Relaxed crystal structures

Si2S3 (R-3), relaxed in r2SCAN+rVV10:
{"group": "R-3", "cell": {"a": 6.007, "c": 21.852}, "sites": [["Si", "6c", 0, 0, 0.2801], ["Si", "6c", 0, 0, 0.3867], ["S", "18f", 0.3403, 0.0003, 0.0906]]}

Be4Si3S10 (C222), relaxed in r2SCAN+rVV10:
{"group": "C222", "cell": {"a": 23.714, "b": 4.959, "c": 5.053}, "sites": [["Si", "2a", 0, 0, 0], ["Si", "4f", 0.7003, 0, 0.5], ["Be", "4e", 0.5997, 0, 0], ["Be", "4f", 0.1004, 0, 0.5], ["S", "8l", 0.0505, 0.2494, 0.2489], ["S", "8l", 0.1497, 0.7461, 0.2484], ["S", "4k", 0.25, 0.25, 0.2464]]}

CuSi2BS6 (I-42d), relaxed in r2SCAN+rVV10:
{"group": "I-42d", "cell": {"a": 5.081, "c": 27.713}, "sites": [["B", "4a", 0, 0, 0], ["Cu", "4b", 0, 0, 0.5], ["Si", "8c", 0, 0, 0.3318], ["S", "8d", 0.2609, 0.25, 0.125], ["S", "16e", 0.2209, 0.777, 0.0405]]}

Cu2Si3B2S10 (C222), relaxed in r2SCAN:
{"group": "C222", "cell": {"a": 23.275, "b": 5.017, "c": 5.132}, "sites": [["Si", "2a", 0, 0, 0], ["Si", "4f", 0.6974, 0, 0.5], ["B", "4e", 0.5986, 0, 0], ["Cu", "4f", 0.1014, 0, 0.5], ["S", "8l", 0.0515, 0.2696, 0.228], ["S", "8l", 0.1481, 0.721, 0.2197], ["S", "4k", 0.25, 0.25, 0.265]]}

CuSi2BS6 (I-42d), relaxed in r2SCAN:
{"group": "I-42d", "cell": {"a": 5.122, "c": 27.746}, "sites": [["B", "4a", 0, 0, 0], ["Cu", "4b", 0, 0, 0.5], ["Si", "8c", 0, 0, 0.3318], ["S", "8d", 0.2646, 0.25, 0.125], ["S", "16e", 0.2228, 0.7801, 0.0403]]}
